Relaxed structures: C2/c LiTa3O8(010) on Ia-3 Sc2O3(100)

2 cells of LiTa3O8(010) on 1 of Sc2O3(100), with [001] along [001]; the film is strained by +4.9% and −2.2% in the plane and −1.2% along its normal. The learned potential PET-MAD placed the film on the substrate, for up to three pairs of terminations. DFT then relaxed up to 6 Å on each side of the interface, with the rest of the substrate held and the rest of the film rigid, and the same atoms of each slab alone.

The interface (16 Li, 224 O, 64 Sc and 48 Ta atoms), relaxed in r2SCAN+rVV10:
352
Lattice="9.8413 0 0 0 9.8413 0 0 0 57.6" pbc="T T F"
O 6.272 3.726 6.848
O 8.486 6.121 6.846
Sc 5.436 2.523 8.007
Sc 7.379 4.925 7.964
Sc 9.33 7.316 8.011
Sc 2.461 0.001 8.416
O 3.631 1.706 8.695
O 1.294 8.139 8.693
O 6.395 1.089 8.996
O 8.736 3.509 9.002
O 6.023 6.335 9.001
O 8.369 8.752 8.997
O 1.22 0.989 9.502
O 6.046 3.674 9.519
O 8.712 6.167 9.518
O 3.703 8.853 9.503
Sc 7.507 2.391 10.17
Sc 7.256 7.45 10.17
Sc 5.036 0.363 10.274
Sc 9.727 9.479 10.276
Sc 2.496 2.328 10.368
Sc 9.573 4.614 10.389
Sc 5.191 5.227 10.39
Sc 2.428 7.515 10.37
O 3.816 3.744 11.195
O 1.106 6.099 11.194
O 8.817 1.152 11.253
O 5.946 8.691 11.254
O 1.144 3.413 11.504
O 3.778 6.429 11.505
O 3.425 1.072 11.575
O 1.496 8.77 11.576
O 6.117 1.499 11.704
O 8.262 3.804 11.656
O 6.502 6.04 11.656
O 8.647 8.345 11.703
Sc 2.46 4.919 12.322
Sc 7.38 0 12.407
Sc 9.483 2.446 12.738
Sc 4.604 2.463 12.732
Sc 0.318 7.379 12.732
Sc 5.28 7.397 12.737
Sc 2.46 0 13.107
Sc 7.38 4.921 13.139
O 1.17 1.522 13.797
O 6.091 3.399 13.797
O 8.671 6.442 13.797
O 3.75 8.32 13.797
O 8.32 1.066 13.902
O 3.399 3.855 13.902
O 1.522 5.987 13.902
O 6.442 8.775 13.902
O 3.855 1.17 14.253
O 8.775 3.75 14.253
O 5.987 6.091 14.253
O 1.066 8.671 14.253
Sc 0 0.351 15.192
Sc 2.46 2.46 15.192
Sc 7.381 2.46 15.192
Sc 4.921 4.57 15.192
Sc 0 5.272 15.192
Sc 2.46 7.381 15.192
Sc 7.381 7.381 15.192
Sc 4.921 9.49 15.192
O 5.987 1.17 16.131
O 1.066 3.75 16.131
O 3.855 6.091 16.131
O 8.775 8.671 16.131
O 1.522 1.066 16.482
O 6.442 3.855 16.482
O 8.32 5.987 16.482
O 3.399 8.775 16.482
O 8.671 1.522 16.586
O 3.75 3.399 16.586
O 1.17 6.442 16.586
O 6.091 8.32 16.586
Sc 7.381 0 17.301
Sc 2.46 4.921 17.301
Sc 0.351 2.46 17.652
Sc 5.272 2.46 17.652
Sc 4.57 7.381 17.652
Sc 9.49 7.381 17.652
Sc 2.46 0 18.003
Sc 7.381 4.921 18.003
O 3.75 1.522 18.718
O 8.671 3.399 18.718
O 6.091 6.442 18.718
O 1.17 8.32 18.718
O 6.442 1.066 18.822
O 1.522 3.855 18.822
O 3.399 5.987 18.822
O 8.32 8.775 18.822
O 1.066 1.17 19.174
O 5.987 3.75 19.174
O 8.775 6.091 19.174
O 3.855 8.671 19.174
Sc 4.921 0.351 20.112
Sc 2.46 2.46 20.112
Sc 7.381 2.46 20.112
Sc 0 4.57 20.112
Sc 4.921 5.272 20.112
Sc 2.46 7.381 20.112
Sc 7.381 7.381 20.112
Sc 0 9.49 20.112
O 8.775 1.17 21.051
O 3.855 3.75 21.051
O 1.066 6.091 21.051
O 5.987 8.671 21.051
O 3.399 1.066 21.402
O 8.32 3.855 21.402
O 6.442 5.987 21.402
O 1.522 8.775 21.402
O 6.091 1.522 21.507
O 1.17 3.399 21.507
O 3.75 6.442 21.507
O 8.671 8.32 21.507
Sc 7.381 0 22.192
Sc 2.46 4.921 22.158
Sc 4.58 2.455 22.569
Sc 9.515 2.458 22.581
Sc 0.341 7.386 22.568
Sc 5.246 7.384 22.581
Sc 2.46 0 22.9
Sc 7.38 4.921 23.01
O 1.187 1.501 23.589
O 3.733 8.341 23.588
O 8.329 1.054 23.723
O 3.364 3.838 23.652
O 1.556 6.004 23.651
O 6.433 8.787 23.723
O 6.072 3.417 23.832
O 8.689 6.426 23.833
O 3.917 1.167 24.035
O 1.002 8.675 24.034
O 8.751 3.73 24.124
O 6.01 6.112 24.125
Sc 4.675 4.644 24.922
Sc 0.243 5.199 24.921
Sc 0.036 0.316 25.045
Sc 7.409 2.268 24.991
Sc 7.351 7.574 24.993
Sc 4.883 9.526 25.045
Sc 2.564 2.376 25.07
Sc 2.355 7.466 25.069
O 1.179 3.654 25.833
O 3.741 6.189 25.833
O 6.171 1.007 25.906
O 8.588 8.836 25.908
O 1.508 1.048 26.225
O 3.41 8.795 26.224
O 3.778 3.522 26.294
O 1.141 6.322 26.292
O 8.697 1.63 26.523
O 6.061 8.213 26.524
Sc 2.458 4.921 27.101
Sc 7.379 0.002 27.2
Sc 0.535 2.285 27.347
Sc 4.381 7.56 27.348
O 0.747 4.167 28.193
O 4.162 5.679 28.195
O 6.921 1.295 28.937
O 7.839 8.554 28.94
O 1.422 1.482 29.177
O 3.484 8.363 29.175
O 8.331 3.806 29.446
O 6.417 6.045 29.447
O 3.332 3.696 29.452
O 1.575 6.153 29.452
Ta 0.091 4.846 29.788
Ta 4.817 5.002 29.791
Li 0.27 0.228 30.221
Li 4.618 9.61 30.241
Ta 7.381 2.355 30.315
Ta 7.371 7.494 30.315
Ta 2.421 2.365 30.445
Ta 2.485 7.483 30.445
O 5.765 3.513 30.648
O 8.985 6.335 30.65
O 3.983 1.409 30.912
O 0.924 8.442 30.911
O 8.99 1.548 30.969
O 0.906 3.682 30.978
O 4.001 6.168 30.979
O 5.763 8.301 30.968
O 6.502 1.444 31.935
O 8.248 8.406 31.935
O 1.54 1.478 32.066
O 3.372 8.377 32.061
O 3.339 3.636 32.196
O 8.274 3.696 32.207
O 1.572 6.217 32.197
O 6.476 6.155 32.208
Ta 4.935 2.354 32.476
Ta 9.815 7.497 32.476
Ta 9.802 2.405 32.6
Ta 4.948 7.446 32.598
Li 7.375 0.005 33.147
Li 2.454 0.006 33.223
Ta 2.455 4.925 33.393
Ta 7.376 4.925 33.388
O 5.798 3.734 33.491
O 8.953 6.117 33.491
O 0.863 3.786 33.618
O 4.046 6.067 33.618
O 4.222 1.139 33.703
O 0.688 8.712 33.703
O 9.066 1.15 33.758
O 5.684 8.7 33.758
O 3.177 3.771 34.93
O 8.097 3.771 34.93
O 1.736 6.074 34.935
O 6.656 6.074 34.935
O 1.598 1.146 35.115
O 6.518 1.146 35.115
O 3.312 8.705 35.119
O 8.232 8.705 35.119
Ta 4.915 0.004 35.271
Ta 9.835 0.004 35.271
Li 4.915 4.926 35.423
Li 9.836 4.926 35.423
Ta 2.463 2.536 36.136
Ta 7.384 2.536 36.136
Ta 2.448 7.313 36.14
Ta 7.368 7.313 36.14
O 4.069 1.29 36.472
O 8.99 1.29 36.472
O 0.841 8.561 36.47
O 5.762 8.561 36.47
O 0.859 3.423 36.609
O 5.779 3.423 36.609
O 4.054 6.428 36.608
O 8.974 6.428 36.608
O 3.318 3.423 37.742
O 8.239 3.423 37.742
O 1.592 6.429 37.744
O 6.513 6.429 37.744
O 1.608 1.288 37.88
O 6.529 1.288 37.88
O 3.302 8.563 37.877
O 8.222 8.563 37.877
Ta 0.002 2.537 38.211
Ta 4.922 2.537 38.211
Ta 4.907 7.314 38.214
Ta 9.828 7.314 38.214
Li 2.454 4.925 38.925
Li 7.375 4.925 38.925
Ta 2.455 0.005 39.079
Ta 7.376 0.005 39.079
O 4.059 1.144 39.233
O 8.98 1.144 39.233
O 0.851 8.706 39.234
O 5.772 8.706 39.234
O 0.714 3.772 39.419
O 5.635 3.772 39.419
O 4.195 6.077 39.418
O 9.115 6.077 39.418
O 1.736 1.154 40.617
O 6.656 1.154 40.617
O 3.177 8.692 40.612
O 8.097 8.692 40.612
O 3.312 3.784 40.801
O 8.232 3.784 40.801
O 1.598 6.067 40.797
O 6.518 6.067 40.797
Ta 4.915 4.924 40.953
Ta 9.835 4.924 40.953
Li 4.915 0.005 41.105
Li 9.836 0.005 41.105
Ta 2.448 2.393 41.822
Ta 7.368 2.393 41.822
Ta 2.463 7.457 41.818
Ta 7.384 7.457 41.818
O 0.841 3.64 42.152
O 5.762 3.64 42.152
O 4.069 6.211 42.154
O 8.99 6.211 42.154
O 4.054 1.508 42.29
O 8.974 1.508 42.29
O 0.859 8.343 42.291
O 5.779 8.343 42.291
O 1.592 1.509 43.426
O 6.513 1.509 43.426
O 3.318 8.343 43.424
O 8.239 8.343 43.424
O 3.302 3.643 43.559
O 8.222 3.643 43.559
O 1.608 6.209 43.562
O 6.529 6.209 43.562
Ta 4.907 2.394 43.896
Ta 9.828 2.394 43.896
Ta 0.002 7.457 43.893
Ta 4.922 7.457 43.893
Li 2.454 0.004 44.606
Li 7.375 0.004 44.606
Ta 2.455 4.926 44.761
Ta 7.376 4.926 44.761
O 0.851 3.786 44.916
O 5.772 3.786 44.916
O 4.059 6.065 44.915
O 8.98 6.065 44.915
O 4.195 1.156 45.1
O 9.115 1.156 45.1
O 0.714 8.693 45.101
O 5.635 8.693 45.101
O 3.155 3.794 46.294
O 8.076 3.794 46.294
O 1.758 6.056 46.3
O 6.679 6.056 46.3
O 1.502 1.214 46.362
O 6.423 1.214 46.362
O 3.409 8.634 46.368
O 8.329 8.634 46.368
Ta 4.915 0.002 46.653
Ta 9.835 0.002 46.653
Li 4.918 4.926 46.776
Li 9.839 4.926 46.776
Ta 2.277 2.617 47.443
Ta 7.197 2.617 47.443
Ta 2.633 7.23 47.454
Ta 7.554 7.23 47.454
O 3.756 1.127 47.842
O 8.677 1.127 47.842
O 1.153 8.728 47.847
O 6.074 8.728 47.847
O 0.661 3.457 47.908
O 5.582 3.457 47.908
O 4.249 6.393 47.918
O 9.17 6.393 47.918
O 1.314 1.349 49.028
O 6.235 1.349 49.028
O 3.597 8.506 49.029
O 8.517 8.506 49.029
O 3.116 3.444 49.059
O 8.037 3.444 49.059
O 1.793 6.409 49.069
O 6.714 6.409 49.069
Ta 4.733 2.575 49.584
Ta 9.653 2.575 49.584
Ta 0.176 7.28 49.593
Ta 5.096 7.28 49.593
Ta 2.454 0.006 49.693
Ta 7.374 0.006 49.693
Li 2.435 4.907 50.211
Li 7.356 4.907 50.211
O 3.68 1.102 50.575
O 8.601 1.102 50.575
O 1.231 8.755 50.58
O 6.151 8.755 50.58
O 0.611 3.589 50.758
O 5.531 3.589 50.758
O 4.296 6.279 50.776
O 9.217 6.279 50.776

The strained slab of C2/c LiTa3O8(010) alone (16 Li, 128 O and 48 Ta atoms), relaxed in r2SCAN+rVV10:
192
Lattice="9.8413 0 0 0 9.8413 0 0 0 35.84" pbc="T T F"
O 2.943 8.425 7.108
O 7.864 8.425 7.106
O 1.851 1.346 7.24
O 6.77 1.342 7.242
O 3.695 3.817 7.423
O 8.614 3.815 7.421
O 1.199 5.967 7.42
O 6.122 5.968 7.419
Li 0.339 0.167 7.79
Li 5.253 0.164 7.788
Ta 4.906 4.902 8.339
Ta 9.824 4.9 8.338
Ta 2.667 2.357 8.412
Ta 7.586 2.354 8.411
Ta 2.243 7.455 8.357
Ta 7.164 7.457 8.357
O 4.279 1.484 8.931
O 9.2 1.484 8.931
O 3.772 6.282 8.943
O 8.693 6.282 8.943
O 0.647 8.365 8.897
O 5.568 8.365 8.897
O 1.152 3.56 8.972
O 6.073 3.558 8.972
O 3.106 8.386 10.044
O 8.027 8.387 10.044
O 1.808 1.47 10.092
O 6.729 1.468 10.093
O 3.64 3.82 10.128
O 8.561 3.821 10.127
O 1.274 6.022 10.136
O 6.194 6.021 10.135
Ta 4.716 7.563 10.505
Ta 9.637 7.563 10.505
Ta 0.194 2.311 10.552
Ta 5.114 2.31 10.553
Li 2.456 9.835 11.246
Li 7.376 9.834 11.246
Ta 2.454 4.94 11.353
Ta 7.375 4.94 11.353
O 0.95 3.716 11.637
O 5.871 3.716 11.637
O 3.951 6.152 11.608
O 8.871 6.152 11.608
O 4.21 1.144 11.697
O 9.131 1.144 11.697
O 0.681 8.72 11.678
O 5.602 8.72 11.678
O 3.176 3.773 12.882
O 8.097 3.773 12.882
O 1.735 6.076 12.887
O 6.656 6.076 12.887
O 1.597 1.148 13.067
O 6.518 1.148 13.067
O 3.311 8.707 13.07
O 8.231 8.707 13.07
Ta 4.914 0.005 13.223
Ta 9.834 0.005 13.223
Li 4.915 4.928 13.374
Li 9.835 4.928 13.374
Ta 2.462 2.538 14.088
Ta 7.383 2.538 14.088
Ta 2.447 7.315 14.091
Ta 7.368 7.315 14.091
O 4.069 1.292 14.423
O 8.989 1.292 14.423
O 0.841 8.562 14.421
O 5.761 8.562 14.421
O 0.858 3.424 14.56
O 5.779 3.424 14.56
O 4.053 6.43 14.56
O 8.973 6.43 14.56
O 3.317 3.425 15.693
O 8.238 3.425 15.693
O 1.591 6.431 15.696
O 6.512 6.431 15.696
O 1.608 1.29 15.832
O 6.528 1.29 15.832
O 3.301 8.565 15.828
O 8.222 8.565 15.828
Ta 0.001 2.538 16.163
Ta 4.921 2.538 16.163
Ta 4.907 7.316 16.165
Ta 9.827 7.316 16.165
Li 2.453 4.926 16.876
Li 7.374 4.926 16.876
Ta 2.455 0.007 17.031
Ta 7.375 0.007 17.031
O 4.058 1.146 17.184
O 8.979 1.146 17.184
O 0.851 8.708 17.185
O 5.771 8.708 17.185
O 0.713 3.774 17.37
O 5.634 3.774 17.37
O 4.194 6.079 17.369
O 9.115 6.079 17.369
O 1.735 1.156 18.569
O 6.656 1.156 18.569
O 3.176 8.694 18.564
O 8.097 8.694 18.564
O 1.597 6.069 18.749
O 6.518 6.069 18.749
O 3.311 3.786 18.752
O 8.231 3.786 18.752
Ta 4.914 4.926 18.905
Ta 9.834 4.926 18.905
Li 4.915 0.007 19.056
Li 9.835 0.007 19.056
Ta 2.447 2.394 19.773
Ta 7.368 2.394 19.773
Ta 2.462 7.458 19.77
Ta 7.383 7.458 19.77
O 0.841 3.642 20.103
O 5.761 3.642 20.103
O 4.069 6.213 20.105
O 8.989 6.213 20.105
O 4.053 1.51 20.242
O 8.973 1.51 20.242
O 0.858 8.345 20.242
O 5.779 8.345 20.242
O 1.591 1.51 21.378
O 6.512 1.51 21.378
O 3.317 8.345 21.375
O 8.238 8.345 21.375
O 3.301 3.644 21.51
O 8.222 3.644 21.51
O 1.608 6.211 21.514
O 6.528 6.211 21.514
Ta 4.907 2.396 21.847
Ta 9.827 2.396 21.847
Ta 0.001 7.459 21.845
Ta 4.921 7.459 21.845
Li 2.453 0.006 22.558
Li 7.374 0.006 22.558
Ta 2.455 4.928 22.713
Ta 7.375 4.928 22.713
O 0.851 3.788 22.867
O 5.771 3.788 22.867
O 4.058 6.066 22.866
O 8.979 6.066 22.866
O 4.194 1.158 23.051
O 9.115 1.158 23.051
O 0.713 8.694 23.052
O 5.634 8.694 23.052
O 3.155 3.795 24.245
O 8.075 3.795 24.245
O 1.501 1.216 24.314
O 6.422 1.216 24.314
O 1.757 6.058 24.251
O 6.678 6.058 24.251
O 3.408 8.636 24.319
O 8.329 8.636 24.319
Ta 4.914 0.004 24.604
Ta 9.835 0.004 24.604
Li 4.917 4.928 24.727
Li 9.838 4.928 24.727
Ta 2.276 2.619 25.395
Ta 7.196 2.619 25.395
Ta 2.632 7.232 25.405
Ta 7.553 7.232 25.405
O 3.755 1.129 25.794
O 8.676 1.129 25.794
O 1.152 8.73 25.798
O 6.073 8.73 25.798
O 0.66 3.459 25.86
O 5.581 3.459 25.86
O 4.248 6.395 25.869
O 9.169 6.395 25.869
O 1.313 1.351 26.98
O 6.234 1.351 26.98
O 3.115 3.446 27.011
O 8.036 3.446 27.011
O 1.793 6.41 27.02
O 6.713 6.41 27.02
O 3.596 8.508 26.981
O 8.517 8.508 26.981
Ta 4.732 2.576 27.535
Ta 9.653 2.576 27.535
Ta 0.175 7.282 27.545
Ta 5.096 7.282 27.545
Ta 2.453 0.007 27.645
Ta 7.374 0.007 27.645
Li 2.434 4.909 28.162
Li 7.355 4.909 28.162
O 3.679 1.104 28.526
O 8.6 1.104 28.526
O 1.23 8.757 28.531
O 6.15 8.757 28.531
O 0.61 3.59 28.709
O 5.531 3.59 28.709
O 4.296 6.281 28.728
O 9.216 6.281 28.728

The interface (16 Li, 224 O, 64 Sc and 48 Ta atoms), relaxed in r2SCAN+rVV10:
352
Lattice="9.8413 0 0 0 9.8413 0 0 0 57.6" pbc="T T F"
O 8.388 6.138 6.981
Sc 9.37 7.322 8.144
Sc 4.569 7.184 8.171
Sc 7.641 4.934 8.359
Sc 2.415 0.118 8.499
O 1.343 8.156 8.693
O 3.66 1.528 8.986
O 8.879 3.501 9.049
O 6.145 6.564 8.963
O 3.496 5.941 9.082
O 8.446 8.693 9.143
O 6.584 0.968 9.178
O 3.908 8.7 9.196
O 6.215 3.91 9.44
O 1.175 1.056 9.597
O 8.749 6.106 9.638
Sc 5.095 0.454 10.192
Sc 7.415 2.397 10.152
Sc 5.031 5.153 10.384
Sc 2.434 7.289 10.373
Sc 7.355 7.495 10.445
Sc 9.763 9.535 10.432
Sc 2.573 2.319 10.481
Sc 9.694 4.529 10.542
O 3.891 3.724 11.325
O 1.097 6.072 11.295
O 5.934 8.697 11.324
O 8.801 1.177 11.357
O 1.532 8.728 11.603
O 3.427 1.044 11.692
O 1.197 3.401 11.653
O 8.313 3.835 11.738
O 6.449 6.015 11.676
O 3.746 6.428 11.747
O 6.106 1.559 11.753
O 8.649 8.365 11.837
Sc 7.33 0.061 12.488
Sc 2.495 4.914 12.474
Sc 4.619 2.433 12.838
Sc 9.478 2.442 12.84
Sc 0.35 7.385 12.838
Sc 5.262 7.389 12.819
Sc 7.369 4.925 13.197
Sc 2.473 9.826 13.175
O 1.17 1.522 13.891
O 6.091 3.399 13.891
O 8.671 6.442 13.891
O 3.75 8.32 13.891
O 8.32 1.066 13.995
O 3.399 3.855 13.995
O 1.522 5.987 13.995
O 6.442 8.775 13.995
O 3.855 1.17 14.346
O 8.775 3.75 14.346
O 5.987 6.091 14.346
O 1.066 8.671 14.346
Sc 0 0.351 15.285
Sc 2.46 2.46 15.285
Sc 7.381 2.46 15.285
Sc 4.921 4.57 15.285
Sc 0 5.272 15.285
Sc 2.46 7.381 15.285
Sc 7.381 7.381 15.285
Sc 4.921 9.49 15.285
O 5.987 1.17 16.224
O 1.066 3.75 16.224
O 3.855 6.091 16.224
O 8.775 8.671 16.224
O 1.522 1.066 16.575
O 6.442 3.855 16.575
O 8.32 5.987 16.575
O 3.399 8.775 16.575
O 8.671 1.522 16.68
O 3.75 3.399 16.68
O 1.17 6.442 16.68
O 6.091 8.32 16.68
Sc 7.381 0 17.394
Sc 2.46 4.921 17.394
Sc 0.351 2.46 17.746
Sc 5.272 2.46 17.746
Sc 4.57 7.381 17.746
Sc 9.49 7.381 17.746
Sc 2.46 0 18.097
Sc 7.381 4.921 18.097
O 3.75 1.522 18.812
O 8.671 3.399 18.812
O 6.091 6.442 18.812
O 1.17 8.32 18.812
O 6.442 1.066 18.916
O 1.522 3.855 18.916
O 3.399 5.987 18.916
O 8.32 8.775 18.916
O 1.066 1.17 19.267
O 5.987 3.75 19.267
O 8.775 6.091 19.267
O 3.855 8.671 19.267
Sc 4.921 0.351 20.206
Sc 2.46 2.46 20.206
Sc 7.381 2.46 20.206
Sc 0 4.57 20.206
Sc 4.921 5.272 20.206
Sc 2.46 7.381 20.206
Sc 7.381 7.381 20.206
Sc 0 9.49 20.206
O 8.775 1.17 21.145
O 3.855 3.75 21.145
O 1.066 6.091 21.145
O 5.987 8.671 21.145
O 3.399 1.066 21.496
O 8.32 3.855 21.496
O 6.442 5.987 21.496
O 1.522 8.775 21.496
O 6.091 1.522 21.6
O 1.17 3.399 21.6
O 3.75 6.442 21.6
O 8.671 8.32 21.6
Sc 7.384 0.023 22.266
Sc 2.459 4.905 22.312
Sc 9.51 2.444 22.639
Sc 4.57 2.47 22.638
Sc 0.356 7.369 22.689
Sc 5.218 7.393 22.683
Sc 7.387 4.946 23.014
Sc 2.482 9.785 23.041
O 1.214 1.468 23.631
O 6.091 3.451 23.626
O 8.296 1.078 23.76
O 3.373 3.803 23.805
O 1.528 5.973 23.817
O 6.411 8.84 23.813
O 8.673 6.427 23.905
O 3.749 8.318 24.012
O 8.809 3.742 24.132
O 5.969 6.161 24.138
O 3.929 1.151 24.169
O 1.071 8.608 24.16
Sc 9.809 0.257 25.002
Sc 7.396 2.53 25.03
Sc 0.152 5.205 25.019
Sc 2.531 2.346 25.087
Sc 4.892 4.651 25.052
Sc 7.286 7.522 25.099
Sc 5.006 9.526 25.142
Sc 2.347 7.368 25.468
O 1.112 3.626 25.998
O 3.606 5.913 25.958
O 8.649 8.722 25.956
O 1.498 0.902 26.188
O 6.023 1.291 26.221
O 6.554 4.005 26.191
O 8.659 1.559 26.361
O 6.074 8.431 26.432
O 3.929 3.372 26.462
O 1.038 6.204 26.508
Sc 7.398 0.002 27.067
Sc 2.384 4.815 27.128
Sc 0.484 2.094 27.314
O 2.901 8.273 27.399
Sc 5.544 2.926 27.454
O 2.2 2.732 28.176
O 6.762 0.194 28.996
O 6.161 4.497 28.969
O 9.289 1.549 29.053
O 9.124 6.225 29.114
O 4.444 1.942 29.19
O 4.052 6.543 29.205
Ta 2.917 8.219 29.219
O 2 4.801 29.327
O 1.762 9.801 29.367
Ta 2.916 3.026 29.821
Li 8.123 7.58 30.087
Li 7.679 3.661 30.2
Ta 5.354 5.618 30.184
Ta 5.612 0.732 30.279
Ta 0.496 5.657 30.272
O 4.286 9.089 30.27
Ta 0.341 0.694 30.388
O 1.652 7.314 30.44
O 6.362 7.195 30.719
O 9.47 4.003 30.832
O 4.204 4.122 30.794
O 9.31 8.925 30.814
O 1.642 2.227 30.891
O 6.473 2.327 30.889
O 6.451 4.768 31.834
O 9.422 6.499 31.885
O 6.39 9.661 31.857
O 9.332 1.585 32.014
O 4.188 1.651 31.98
O 4.23 6.516 32.028
O 1.746 4.726 32.093
O 1.674 9.687 32.099
Ta 5.531 8.032 32.342
Ta 5.538 3.222 32.405
Ta 0.463 8.094 32.405
Ta 0.408 3.181 32.465
Li 7.862 0.726 33.107
Li 7.901 5.63 33.066
Ta 2.973 0.746 33.244
Ta 2.996 5.613 33.253
O 4.134 8.993 33.283
O 1.848 7.221 33.392
O 1.827 2.324 33.49
O 4.157 4.054 33.482
O 6.746 2.455 33.615
O 9.008 3.959 33.619
O 6.742 7.37 33.573
O 9.054 8.798 33.597
O 1.828 0.001 34.798
O 4.131 1.442 34.793
O 1.828 4.921 34.798
O 4.131 6.362 34.793
O 9.039 1.576 34.981
O 6.756 4.783 34.978
O 9.039 6.497 34.981
O 6.756 9.704 34.978
Ta 7.899 3.179 35.134
Ta 7.899 8.1 35.134
Li 2.977 3.18 35.285
Li 2.977 8.101 35.285
Ta 0.59 0.713 36.002
Ta 5.367 0.728 35.999
Ta 0.59 5.633 36.002
Ta 5.367 5.648 35.999
O 6.612 2.334 36.335
O 9.183 4.027 36.333
O 6.612 7.255 36.335
O 9.183 8.948 36.333
O 1.474 2.319 36.471
O 4.48 4.044 36.472
O 1.474 7.239 36.471
O 4.48 8.965 36.472
O 4.48 1.583 37.604
O 1.474 4.778 37.607
O 4.48 6.503 37.604
O 1.474 9.698 37.607
O 9.181 1.567 37.739
O 6.615 4.794 37.743
O 9.181 6.487 37.739
O 6.615 9.715 37.743
Ta 0.588 3.172 38.076
Ta 5.366 3.187 38.074
Ta 0.588 8.093 38.076
Ta 5.366 8.108 38.074
Li 2.978 0.719 38.787
Li 2.978 5.639 38.787
Ta 7.898 0.72 38.942
Ta 7.898 5.641 38.942
O 6.759 2.324 39.096
O 9.038 4.037 39.096
O 6.759 7.245 39.096
O 9.038 8.957 39.096
O 1.826 2.46 39.28
O 4.131 3.9 39.282
O 1.826 7.38 39.28
O 4.131 8.82 39.282
O 6.749 0.001 40.48
O 9.052 1.442 40.475
O 6.749 4.921 40.48
O 9.052 6.362 40.475
O 4.118 1.576 40.663
O 1.836 4.783 40.66
O 4.118 6.497 40.663
O 1.836 9.704 40.66
Ta 2.979 3.179 40.816
Ta 2.979 8.1 40.816
Li 7.897 3.18 40.967
Li 7.897 8.101 40.967
Ta 0.446 0.728 41.681
Ta 5.51 0.713 41.684
Ta 0.446 5.648 41.681
Ta 5.51 5.633 41.684
O 1.692 2.334 42.016
O 4.263 4.027 42.015
O 1.692 7.255 42.016
O 4.263 8.948 42.015
O 6.395 2.319 42.153
O 9.401 4.044 42.154
O 6.395 7.239 42.153
O 9.401 8.965 42.154
O 9.401 1.583 43.286
O 6.394 4.778 43.289
O 9.401 6.503 43.286
O 6.394 9.698 43.289
O 4.26 1.567 43.421
O 1.694 4.794 43.425
O 4.26 6.487 43.421
O 1.694 9.715 43.425
Ta 0.445 3.187 43.756
Ta 5.509 3.172 43.758
Ta 0.445 8.108 43.756
Ta 5.509 8.093 43.758
Li 7.899 0.719 44.469
Li 7.899 5.639 44.469
Ta 2.977 0.72 44.624
Ta 2.977 5.641 44.624
O 1.838 2.324 44.778
O 4.117 4.037 44.778
O 1.838 7.245 44.778
O 4.117 8.957 44.778
O 6.747 2.46 44.962
O 9.052 3.9 44.964
O 6.747 7.38 44.962
O 9.052 8.82 44.964
O 1.847 0.023 46.162
O 4.109 1.42 46.157
O 9.11 1.674 46.23
O 6.689 4.688 46.225
O 1.847 4.944 46.162
O 4.109 6.341 46.157
O 9.11 6.594 46.23
O 6.689 9.608 46.225
Ta 7.901 3.18 46.516
Ta 7.901 8.1 46.516
Li 2.977 3.183 46.639
Li 2.977 8.104 46.639
Ta 5.285 0.541 47.306
Ta 0.672 0.898 47.316
Ta 5.285 5.462 47.306
Ta 0.672 5.819 47.316
O 6.775 2.021 47.705
O 9.016 4.338 47.71
O 6.775 6.942 47.705
O 9.016 9.259 47.71
O 1.51 2.514 47.781
O 4.445 3.847 47.771
O 1.51 7.435 47.781
O 4.445 8.767 47.771
O 1.494 0.058 48.931
O 4.458 1.381 48.922
O 9.238 1.862 48.892
O 6.554 4.5 48.891
O 1.494 4.979 48.931
O 4.458 6.301 48.922
O 9.238 6.782 48.892
O 6.554 9.421 48.891
Ta 5.328 2.998 49.446
Ta 5.328 7.918 49.446
Ta 0.623 3.361 49.456
Ta 0.623 8.282 49.456
Ta 7.897 0.719 49.556
Ta 7.897 5.639 49.556
Li 2.995 0.7 50.073
Li 2.995 5.62 50.073
O 6.8 1.945 50.438
O 8.989 4.416 50.443
O 6.8 6.866 50.438
O 8.989 9.337 50.443
O 1.624 2.561 50.639
O 4.314 3.796 50.621
O 1.624 7.482 50.639
O 4.314 8.717 50.621
